Relaxed crystal structures

MgTi4O8 (F-43m), relaxed in r2SCAN:
{"group": "F-43m", "cell": {"a": 8.428}, "sites": [["Mg", "4a", 0, 0, 0], ["Ti", "16e", 0.3787, 0.3787, 0.3787], ["O", "16e", 0.1365, 0.1365, 0.1365], ["O", "16e", 0.61, 0.61, 0.61]]}

Sr3Ti2O6 (I4/mmm), relaxed in r2SCAN:
{"group": "I4/mmm", "cell": {"a": 3.907, "c": 20.101}, "sites": [["Sr", "2a", 0, 0, 0], ["Sr", "4e", 0, 0, 0.1824], ["Ti", "4e", 0, 0, 0.4026], ["O", "4e", 0, 0, 0.3054], ["O", "8g", 0, 0.5, 0.0898]]}

LaTi6O12 (C2/m), relaxed in r2SCAN:
{"group": "C2/m", "cell": {"a": 13.549, "b": 8.895, "c": 9.451, "beta": 130.07}, "sites": [["La", "4g", 0, 0.2366, 0], ["Ti", "4i", 0.1637, 0, 0.8218], ["Ti", "4i", 0.3625, 0, 0.5444], ["Ti", "8j", 0.1404, 0.1681, 0.4676], ["Ti", "8j", 0.1624, 0.3333, 0.8166], ["O", "4i", 0.1325, 0, 0.5947], ["O", "4i", 0.1709, 0, 0.3581], ["O", "4i", 0.2059, 0, 0.0686], ["O", "4i", 0.4568, 0, 0.2512], ["O", "8j", 0.0394, 0.1686, 0.754], ["O", "8j", 0.1636, 0.3255, 0.3384], ["O", "8j", 0.1325, 0.3329, 0.593], ["O", "8j", 0.2023, 0.3293, 0.0666]]}

Ba2Ti5O9 (P4/mmm), relaxed in r2SCAN:
{"group": "P4/mmm", "cell": {"a": 4.001, "c": 12.273}, "sites": [["Ba", "2g", 0, 0, 0.164], ["Ti", "1c", 0.5, 0.5, 0], ["Ti", "2e", 0, 0.5, 0.5], ["Ti", "2h", 0.5, 0.5, 0.3216], ["O", "1b", 0, 0, 0.5], ["O", "2f", 0, 0.5, 0], ["O", "2h", 0.5, 0.5, 0.163], ["O", "4i", 0, 0.5, 0.3322]]}

MgTi2O4 (R3m), relaxed in r2SCAN:
{"group": "R3m", "cell": {"a": 6.029, "c": 14.526}, "sites": [["Mg", "3a", 0, 0, 0], ["Mg", "3a", 0, 0, 0.2478], ["Ti", "3a", 0, 0, 0.6135], ["Ti", "9b", 0.1664, 0.8336, 0.4559], ["O", "3a", 0, 0, 0.3819], ["O", "3a", 0, 0, 0.8632], ["O", "9b", 0.1525, 0.8475, 0.7062], ["O", "9b", 0.1733, 0.8267, 0.2009]]}
